Relaxed structures from a DFT study of perovskite BaTiO3 with 2 Ga for Ti and 1 O vacancy in 8 formula units; lowest arrangement found, stress-free

They can include metastable forms, forms that only their symmetry keeps from distorting, and reference structures, such as a clean host or a free molecule. Many lattices were held, and may come from another functional. Learned potentials proposed many of the starting structures, and made any amorphous part.

A crystal, started in the perovskite structure (8 Ba, 2 Ga, 23 O and 6 Ti atoms), loosely relaxed in PBEsol with the lattice free:
39
Lattice="8.1209 -0.0009 0 -0.001 7.8798 0.0002 0 0.0002 7.898" pbc="T T T"
Ba 4.071 3.984 0.014
O 2.039 5.925 0.007
O 6.119 5.925 0.02
Ba 4.071 7.872 0.014
Ti 1.939 5.934 1.946
Ti 6.039 5.933 1.936
O 2.089 0.001 1.972
O 6.166 0.012 1.974
O 0.129 1.985 1.967
Ti 1.988 1.995 1.965
O 4.155 1.985 1.967
Ti 5.994 1.993 1.966
O 2.089 3.964 1.972
O 6.165 3.953 1.974
O 0.083 5.925 1.974
O 4.16 5.925 1.973
Ba 0.017 0.021 3.939
O 2.174 1.985 3.95
Ba 0.016 3.956 3.939
Ba 4.076 3.983 3.912
Ba 4.076 7.872 3.912
O 6.037 1.985 3.954
O 2.04 5.925 3.955
O 6.118 5.925 3.952
O 2.131 0.028 5.922
O 5.993 0.023 5.923
O 0.021 1.987 5.917
Ga 1.865 1.987 5.915
Ga 6.297 1.987 5.915
O 2.131 3.945 5.922
O 5.992 3.949 5.923
Ti 2.175 5.927 5.895
O 4.023 5.927 5.922
Ti 6.182 5.927 5.883
O 8.054 5.926 5.923
Ba 0.011 0.02 7.884
O 2.172 1.986 7.887
O 6.04 1.985 7.885
Ba 0.01 3.957 7.884

A crystal, started in the perovskite structure (Ba8Ga2Ti6O23), loosely relaxed in PBEsol with the lattice free:
{"group": "Cm", "cell": {"a": 11.163, "b": 11.162, "c": 8.107, "beta": 90.01}, "sites": [["Ba", "2a", 0.0033, 0, 0.4995], ["Ba", "2a", 0.0063, 0.5, 0.9984], ["Ba", "2a", 0.0068, 0, 0.9996], ["Ba", "2a", 0.0099, 0.5, 0.4985], ["Ba", "4b", 0.2565, 0.2498, 0.999], ["Ba", "4b", 0.2566, 0.2534, 0.499], ["Ga", "2a", 0.257, 0, 0.7693], ["Ga", "2a", 0.2571, 0, 0.2239], ["O", "2a", 0.2572, 0, 0.9963], ["O", "2a", 0.2577, 0.5, 0.5041], ["O", "2a", 0.2579, 0.5, 0.0032], ["O", "4b", 0.0075, 0.2504, 0.4912], ["O", "4b", 0.0075, 0.2504, 0.9878], ["O", "4b", 0.133, 0.1249, 0.7334], ["O", "4b", 0.1332, 0.1246, 0.2579], ["O", "4b", 0.1334, 0.3757, 0.246], ["O", "4b", 0.134, 0.3761, 0.7484], ["O", "4b", 0.382, 0.1242, 0.2576], ["O", "4b", 0.3823, 0.1244, 0.7335], ["O", "4b", 0.383, 0.3747, 0.2463], ["O", "4b", 0.3831, 0.3748, 0.7483], ["Ti", "2a", 0.2536, 0.5, 0.7386], ["Ti", "2a", 0.2545, 0.5, 0.2341], ["Ti", "4b", 0.0052, 0.2482, 0.7573], ["Ti", "4b", 0.0057, 0.2487, 0.2636]]}

A crystal, started in the perovskite structure (Ba8Ga2Ti6O23), relaxed in PBEsol with the lattice free:
{"group": "P4mm", "cell": {"a": 7.881, "c": 8.152}, "sites": [["Ba", "4d", 0.2469, 0.2469, 0.4947], ["Ba", "4d", 0.2502, 0.2502, 0.9947], ["Ga", "1b", 0.5, 0.5, 0.2259], ["Ga", "1b", 0.5, 0.5, 0.7726], ["O", "1a", 0, 0, 0.0081], ["O", "1a", 0, 0, 0.5114], ["O", "1b", 0.5, 0.5, 0.9997], ["O", "2c", 0, 0.5, 0.0117], ["O", "2c", 0, 0.5, 0.5073], ["O", "4e", 0, 0.2489, 0.2532], ["O", "4e", 0, 0.2499, 0.7551], ["O", "4f", 0.2509, 0.5, 0.2631], ["O", "4f", 0.2512, 0.5, 0.7391], ["Ti", "1a", 0, 0, 0.2342], ["Ti", "1a", 0, 0, 0.7394], ["Ti", "2c", 0, 0.5, 0.2388], ["Ti", "2c", 0, 0.5, 0.732]]}

A crystal, started in the perovskite structure (Ba8Ga2Ti6O23), relaxed in r2SCAN+rVV10 with the lattice free:
{"group": "P4mm", "cell": {"a": 7.898, "c": 8.195}, "sites": [["Ba", "4d", 0.2479, 0.2479, 0.4948], ["Ba", "4d", 0.2503, 0.2503, 0.9948], ["Ga", "1b", 0.5, 0.5, 0.2243], ["Ga", "1b", 0.5, 0.5, 0.7739], ["O", "1a", 0, 0, 0.0095], ["O", "1a", 0, 0, 0.5124], ["O", "1b", 0.5, 0.5, 0.9995], ["O", "2c", 0, 0.5, 0.0128], ["O", "2c", 0, 0.5, 0.5085], ["O", "4e", 0, 0.249, 0.2534], ["O", "4e", 0, 0.25, 0.7547], ["O", "4f", 0.2514, 0.5, 0.2618], ["O", "4f", 0.2517, 0.5, 0.7399], ["Ti", "1a", 0, 0, 0.2339], ["Ti", "1a", 0, 0, 0.7381], ["Ti", "2c", 0, 0.5, 0.238], ["Ti", "2c", 0, 0.5, 0.7315]]}

A crystal, started in the perovskite structure (Ba8Ga2Ti6O23), relaxed in LDA with the lattice free:
{"group": "P4mm", "cell": {"a": 7.822, "c": 8.022}, "sites": [["Ba", "4d", 0.2468, 0.2468, 0.496], ["Ba", "4d", 0.2504, 0.2504, 0.9959], ["Ga", "1b", 0.5, 0.5, 0.227], ["Ga", "1b", 0.5, 0.5, 0.7716], ["O", "1a", 0, 0, 0.0056], ["O", "1a", 0, 0, 0.5082], ["O", "1b", 0.5, 0.5, 0.9997], ["O", "2c", 0, 0.5, 0.0082], ["O", "2c", 0, 0.5, 0.5052], ["O", "4e", 0, 0.249, 0.2522], ["O", "4e", 0, 0.2498, 0.7544], ["O", "4f", 0.2511, 0.5, 0.2626], ["O", "4f", 0.2515, 0.5, 0.7386], ["Ti", "1a", 0, 0, 0.237], ["Ti", "1a", 0, 0, 0.7422], ["Ti", "2c", 0, 0.5, 0.2413], ["Ti", "2c", 0, 0.5, 0.7354]]}
